Relaxed structures from a DFT study of Mg at the Σ3 (112)[1-10] symmetric tilt grain boundary in fcc Al

They can include metastable forms and reference structures, such as a clean host or a free molecule. Learned potentials proposed many of the starting structures, and made any amorphous part.

A bicrystal and its third vector (Al128), relaxed in r2SCAN:
128
Lattice="5.6493 6.9189 0 -5.6493 6.9189 0 0 0 27.0136" pbc="T T T"
Al -3.531 4.876 0.665
Al -0.706 4.876 0.665
Al 2.118 4.876 0.665
Al -0.706 11.795 0.665
Al -2.118 2.665 1.685
Al 0.706 2.665 1.685
Al -2.118 9.584 1.685
Al 0.706 9.584 1.685
Al -3.531 7.266 2.26
Al -0.706 7.266 2.26
Al 2.118 7.266 2.26
Al 4.943 7.266 2.26
Al -2.118 5.009 3.176
Al 0.706 5.009 3.176
Al 3.531 5.009 3.176
Al 0.706 11.928 3.176
Al -0.706 2.698 4.073
Al 2.118 2.698 4.073
Al -0.706 9.617 4.073
Al 2.118 9.617 4.073
Al -4.943 7.308 4.806
Al -2.118 7.308 4.806
Al 0.706 7.308 4.806
Al 3.531 7.308 4.806
Al -3.531 5.021 5.655
Al -0.706 5.021 5.655
Al 2.118 5.021 5.655
Al -0.706 11.94 5.655
Al -2.118 2.715 6.506
Al 0.706 2.715 6.506
Al -2.118 9.634 6.506
Al 0.706 9.634 6.506
Al -3.531 7.329 7.307
Al -0.706 7.329 7.307
Al 2.118 7.329 7.307
Al 4.943 7.329 7.307
Al -2.118 5.032 8.118
Al 0.706 5.032 8.118
Al 3.531 5.032 8.118
Al 0.706 11.951 8.118
Al -0.706 2.732 8.963
Al 2.118 2.732 8.963
Al -0.706 9.651 8.963
Al 2.118 9.651 8.963
Al -4.943 7.342 9.795
Al -2.118 7.342 9.795
Al 0.706 7.342 9.795
Al 3.531 7.342 9.795
Al -3.531 5.043 10.573
Al -0.706 5.043 10.573
Al 2.118 5.043 10.573
Al -0.706 11.962 10.573
Al -2.118 2.739 11.421
Al 0.706 2.739 11.421
Al -2.118 9.658 11.421
Al 0.706 9.658 11.421
Al -3.531 7.373 12.318
Al -0.706 7.373 12.318
Al 2.118 7.373 12.318
Al 4.943 7.373 12.318
Al -2.118 5.039 13.005
Al 0.706 5.039 13.005
Al 3.531 5.039 13.005
Al 0.706 11.958 13.005
Al 0.706 2.043 14.172
Al -2.118 8.962 14.172
Al 0.706 8.962 14.172
Al 3.531 8.962 14.172
Al -0.706 4.254 15.192
Al 2.118 4.254 15.192
Al -0.706 11.173 15.192
Al 2.118 11.173 15.192
Al -4.943 6.572 15.767
Al -2.118 6.572 15.767
Al 0.706 6.572 15.767
Al 3.531 6.572 15.767
Al -0.706 1.91 16.683
Al -3.531 8.829 16.683
Al -0.706 8.829 16.683
Al 2.118 8.829 16.683
Al -2.118 4.221 17.58
Al 0.706 4.221 17.58
Al -2.118 11.14 17.58
Al 0.706 11.14 17.58
Al -3.531 6.53 18.313
Al -0.706 6.53 18.313
Al 2.118 6.53 18.313
Al 4.943 6.53 18.313
Al 0.706 1.898 19.162
Al -2.118 8.817 19.162
Al 0.706 8.817 19.162
Al 3.531 8.817 19.162
Al -0.706 4.204 20.013
Al 2.118 4.204 20.013
Al -0.706 11.123 20.013
Al 2.118 11.123 20.013
Al -4.943 6.509 20.813
Al -2.118 6.509 20.813
Al 0.706 6.509 20.813
Al 3.531 6.509 20.813
Al -0.706 1.887 21.625
Al -3.531 8.806 21.625
Al -0.706 8.806 21.625
Al 2.118 8.806 21.625
Al -2.118 4.187 22.47
Al 0.706 4.187 22.47
Al -2.118 11.106 22.47
Al 0.706 11.106 22.47
Al -3.531 6.496 23.302
Al -0.706 6.496 23.302
Al 2.118 6.496 23.302
Al 4.943 6.496 23.302
Al 0.706 1.876 24.08
Al -2.118 8.795 24.08
Al 0.706 8.795 24.08
Al 3.531 8.795 24.08
Al -0.706 4.18 24.928
Al 2.118 4.18 24.928
Al -0.706 11.099 24.928
Al 2.118 11.099 24.928
Al -4.943 6.465 25.825
Al -2.118 6.465 25.825
Al 0.706 6.465 25.825
Al 3.531 6.465 25.825
Al -0.706 1.88 26.512
Al -3.531 8.799 26.512
Al -0.706 8.799 26.512
Al 2.118 8.799 26.512

A bicrystal and its third vector (Al64), relaxed in r2SCAN:
64
Lattice="5.6493 0 0 2.8246 6.9189 0 0 0 27.0126" pbc="T T T"
Al 2.118 4.873 0.665
Al 4.943 4.873 0.665
Al 3.531 2.663 1.686
Al 6.355 2.663 1.686
Al 2.118 0.345 2.259
Al 4.943 0.345 2.259
Al 3.531 5.007 3.175
Al 6.355 5.007 3.175
Al 2.118 2.696 4.073
Al 4.943 2.696 4.073
Al 0.706 0.387 4.806
Al 3.531 0.387 4.806
Al 2.118 5.02 5.655
Al 4.943 5.02 5.655
Al 3.531 2.714 6.506
Al 6.355 2.714 6.506
Al 2.118 0.409 7.306
Al 4.943 0.409 7.306
Al 3.531 5.031 8.118
Al 6.355 5.031 8.118
Al 2.118 2.731 8.963
Al 4.943 2.731 8.963
Al 0.706 0.422 9.795
Al 3.531 0.422 9.795
Al 2.118 5.042 10.573
Al 4.943 5.042 10.573
Al 3.531 2.738 11.421
Al 6.355 2.738 11.421
Al 2.118 0.453 12.319
Al 4.943 0.453 12.319
Al 3.531 5.038 13.004
Al 6.355 5.038 13.004
Al 3.531 2.046 14.171
Al 6.355 2.046 14.171
Al 2.118 4.256 15.192
Al 4.943 4.256 15.192
Al 3.531 6.574 15.765
Al 6.355 6.574 15.765
Al 2.118 1.912 16.682
Al 4.943 1.912 16.682
Al 3.531 4.223 17.579
Al 6.355 4.223 17.579
Al 4.943 6.532 18.312
Al 7.768 6.532 18.312
Al 3.531 1.899 19.161
Al 6.355 1.899 19.161
Al 2.118 4.205 20.012
Al 4.943 4.205 20.012
Al 3.531 6.51 20.813
Al 6.355 6.51 20.813
Al 2.118 1.888 21.624
Al 4.943 1.888 21.624
Al 3.531 4.188 22.469
Al 6.355 4.188 22.469
Al 4.943 6.497 23.302
Al 7.768 6.497 23.302
Al 3.531 1.877 24.079
Al 6.355 1.877 24.079
Al 2.118 4.181 24.927
Al 4.943 4.181 24.927
Al 3.531 6.466 25.825
Al 6.355 6.466 25.825
Al 2.118 1.881 26.511
Al 4.943 1.881 26.511

A bicrystal and its third vector (Al32), relaxed in r2SCAN:
{"group": "Pmn2_1", "cell": {"a": 2.825, "b": 6.919, "c": 27.041}, "sites": [["Al", "2a", 0, 0.0656, 0.1783], ["Al", "2a", 0, 0.0661, 0.3619], ["Al", "2a", 0, 0.2654, 0.7093], ["Al", "2a", 0, 0.266, 0.8917], ["Al", "2a", 0, 0.2835, 0.5249], ["Al", "2a", 0, 0.3957, 0.0617], ["Al", "2a", 0, 0.4001, 0.2408], ["Al", "2a", 0, 0.4012, 0.4229], ["Al", "2a", 0, 0.5999, 0.8318], ["Al", "2a", 0, 0.6004, 0.6506], ["Al", "2a", 0, 0.7334, 0.3009], ["Al", "2a", 0, 0.734, 0.1176], ["Al", "2a", 0, 0.7358, 0.4822], ["Al", "2a", 0, 0.9307, 0.9544], ["Al", "2a", 0, 0.9338, 0.7703], ["Al", "2a", 0, 0.9392, 0.5847]]}
